Relaxed structures: P-3m1 Sc2C(0001) on Fm-3m ScB12(111)

7 cells of Sc2C(0001) on 3 of ScB12(111), with [1-540] along [1-21]; the film is strained by +3.1% and +3.1% in the plane and −0.5% along its normal. The learned potential PET-MAD placed the film on the substrate, for up to three pairs of terminations. DFT then relaxed up to 6 Å on each side of the interface, with the rest of the substrate held and the rest of the film rigid, and the same atoms of each slab alone.

The interface (108 B, 21 C and 51 Sc atoms), relaxed in r2SCAN+rVV10:
180
Lattice="0 9.061 0 -7.8471 -4.5305 0 0 0 40.32" pbc="T T F"
B -6.025 -2.553 6.843
B -4.431 -2.547 6.834
B -7.836 0.598 6.836
B -2.605 0.598 6.836
B -7.046 1.983 6.834
B -3.41 1.978 6.843
B -1.815 1.983 6.834
B -5.22 5.128 6.836
B -0.794 6.508 6.843
Sc -5.238 -0.001 7.567
Sc -0.006 -0.001 7.567
Sc -2.622 4.53 7.567
B -6.985 -2.005 8.066
B -3.481 -2.002 8.066
B -7.843 -0.507 8.059
B -2.611 -0.507 8.059
B -6.097 2.529 8.066
B -4.369 2.526 8.066
B -0.865 2.529 8.066
B -5.227 4.023 8.059
B -1.753 7.056 8.066
B -6.966 -3.047 9.513
B -6.077 -1.516 9.523
B -4.388 -1.514 9.523
B -6.96 0.02 9.515
B -3.503 0.02 9.511
B -1.729 0.02 9.515
B -6.117 1.485 9.513
B -4.35 1.483 9.513
B -0.885 1.485 9.513
B -7.003 3.016 9.523
B -3.462 3.015 9.523
B -1.772 3.016 9.523
B -6.119 4.551 9.511
B -4.345 4.551 9.515
B -0.888 4.551 9.511
B -3.501 6.015 9.513
B -1.735 6.014 9.513
B -0.846 7.545 9.523
B -7.846 -2.53 10.956
B -6.965 -0.997 10.959
B -3.499 -0.999 10.958
B -1.733 -0.997 10.959
B -5.23 2 10.956
B -6.114 3.532 10.958
B -4.349 3.534 10.959
B -0.883 3.532 10.958
B -2.615 6.53 10.956
Sc -5.231 -3.02 11.636
Sc -2.616 1.51 11.636
Sc 0 6.041 11.636
B -6.117 -0.511 12.325
B -4.345 -0.512 12.325
B -0.886 -0.512 12.325
B -5.231 1.023 12.325
B 0 1.023 12.325
B -6.961 4.019 12.325
B -3.502 4.019 12.325
B -1.73 4.019 12.325
B -2.616 5.554 12.325
B -6.961 -2.996 13.772
B -6.117 -1.535 13.772
B -4.345 -1.535 13.772
B -7.003 0 13.772
B -3.459 0 13.772
B -1.772 0 13.772
B -6.117 1.535 13.772
B -4.345 1.535 13.772
B -0.886 1.535 13.772
B -6.961 2.996 13.772
B -3.502 2.996 13.772
B -1.73 2.996 13.772
B -6.075 4.53 13.772
B -4.388 4.531 13.772
B -0.844 4.53 13.772
B -3.502 6.065 13.772
B -1.73 6.065 13.772
B -0.886 7.526 13.772
B -5.196 -0.996 15.175
B -6.14 0.464 15.18
B -4.379 0.577 15.224
B -2.615 3.526 15.193
B -1.727 5.033 15.191
B -3.488 5.095 15.235
B -0.895 0.462 15.253
B -7.802 3.463 15.254
B -6.96 5.038 15.27
Sc -5.263 2.944 15.838
Sc -0.021 3.053 15.939
Sc -2.568 7.512 15.918
B -5.289 -1.992 16.498
B -7.011 0.844 16.54
B -2.529 2.497 16.519
B -0.886 5.45 16.568
B -6.133 -3.514 16.715
B -1.748 0.92 16.676
B -3.595 1.137 16.654
B -7.757 2.435 16.657
B -4.252 5.696 16.667
B -4.258 -1.729 17.835
B -3.603 2.784 17.821
B -3.463 -0.165 17.936
B -6.137 1.394 17.924
B -4.421 4.394 17.878
B -6.183 -1.647 17.974
B -7.004 -0.151 18.031
B -1.755 2.866 18.032
B -1.774 5.932 17.955
B -1.704 -0.17 18.131
B -0.935 4.399 18.052
B -0.871 7.39 18.117
B -4.406 1.283 18.216
B -6.973 2.862 18.213
B -6.124 4.409 18.165
B -6.928 -3.163 18.346
B -0.951 1.318 18.31
B -3.493 5.821 18.264
Sc -0.308 3.017 19.909
Sc -5.039 -2.315 20.106
Sc -3.896 3.673 20.091
Sc -7.489 4.312 20.107
Sc -2.793 0.576 20.161
Sc -6.141 1.108 20.181
Sc -1.689 6.257 20.191
C -3.166 -1.484 21.411
C -6.476 -0.868 21.407
C -4.298 1.778 21.448
C -2.048 4.325 21.412
C -0.944 1.084 21.476
C -7.68 2.355 21.482
C -5.41 4.936 21.459
Sc -6.899 -2.812 22.514
Sc -4.643 -0.221 22.524
Sc -2.38 2.439 22.53
Sc -0.175 4.915 22.516
Sc -3.542 5.604 22.521
Sc -5.802 3.048 22.55
Sc -1.331 8.205 22.578
Sc -4.95 -2.126 25.816
Sc -2.708 0.463 25.816
Sc -6.071 1.111 25.816
Sc -0.466 3.052 25.816
Sc -3.829 3.699 25.816
Sc -7.192 4.347 25.816
Sc -1.587 6.288 25.816
C -3.08 -1.479 27.025
C -6.444 -0.832 27.025
C -0.839 1.11 27.025
C -4.202 1.757 27.025
C -7.565 2.404 27.025
C -1.96 4.346 27.025
C -5.322 4.993 27.025
Sc -6.818 -2.774 28.239
Sc -4.576 -0.185 28.239
Sc -2.334 2.404 28.239
Sc -5.697 3.051 28.239
Sc -0.092 4.993 28.239
Sc -3.455 5.64 28.239
Sc -1.213 8.229 28.239
Sc -4.943 -2.131 31.222
Sc -2.701 0.458 31.222
Sc -6.064 1.105 31.222
Sc -0.459 3.047 31.222
Sc -3.822 3.694 31.222
Sc -7.185 4.341 31.222
Sc -1.58 6.283 31.222
C -3.077 -1.484 32.477
C -6.44 -0.837 32.477
C -0.835 1.105 32.477
C -4.198 1.752 32.477
C -7.561 2.399 32.477
C -1.956 4.341 32.477
C -5.319 4.988 32.477
Sc -6.812 -2.78 33.587
Sc -4.57 -0.191 33.587
Sc -2.328 2.397 33.587
Sc -5.691 3.045 33.587
Sc -0.086 4.986 33.587
Sc -3.449 5.633 33.587
Sc -1.207 8.222 33.587

The strained slab of P-3m1 Sc2C(0001) alone (21 C and 42 Sc atoms), relaxed in r2SCAN+rVV10:
63
Lattice="0 9.061 0 -7.8471 -4.5305 0 0 0 26.88" pbc="T T F"
Sc -5.243 -2.115 6.805
Sc -3.001 0.474 6.805
Sc -6.364 1.121 6.805
Sc -0.759 3.062 6.805
Sc -4.122 3.71 6.805
Sc -7.485 4.357 6.805
Sc -1.88 6.298 6.805
C -3.373 -1.464 7.825
C -6.736 -0.816 7.825
C -1.131 1.125 7.825
C -4.494 1.773 7.825
C -2.252 4.361 7.825
C -5.615 5.009 7.825
C -0.01 6.95 7.825
Sc -7.107 -2.762 9.156
Sc -1.502 -0.82 9.156
Sc -4.864 -0.173 9.156
Sc -2.623 2.416 9.156
Sc -5.986 3.063 9.156
Sc -0.38 5.005 9.156
Sc -3.744 5.652 9.156
Sc -5.222 -2.079 12.252
Sc -2.98 0.51 12.252
Sc -6.343 1.157 12.252
Sc -0.738 3.099 12.252
Sc -4.101 3.746 12.252
Sc -7.464 4.393 12.252
Sc -1.859 6.335 12.252
C -3.352 -1.433 13.461
C -6.715 -0.786 13.461
C -1.11 1.156 13.461
C -4.473 1.803 13.461
C -7.837 2.45 13.461
C -2.231 4.392 13.461
C -5.594 5.039 13.461
Sc -7.09 -2.728 14.675
Sc -1.485 -0.786 14.675
Sc -4.848 -0.139 14.675
Sc -2.606 2.45 14.675
Sc -5.969 3.097 14.675
Sc -0.364 5.039 14.675
Sc -3.727 5.686 14.675
Sc -5.215 -2.085 17.658
Sc -2.973 0.504 17.658
Sc -6.336 1.151 17.658
Sc -0.731 3.093 17.658
Sc -4.094 3.74 17.658
Sc -7.457 4.388 17.658
Sc -1.851 6.329 17.658
C -3.349 -1.438 18.913
C -6.712 -0.79 18.913
C -1.106 1.151 18.913
C -4.47 1.798 18.913
C -7.832 2.446 18.913
C -2.227 4.387 18.913
C -5.591 5.035 18.913
Sc -7.084 -2.734 20.023
Sc -1.479 -0.792 20.023
Sc -4.842 -0.145 20.023
Sc -2.6 2.444 20.023
Sc -5.963 3.091 20.023
Sc -0.358 5.032 20.023
Sc -3.721 5.68 20.023
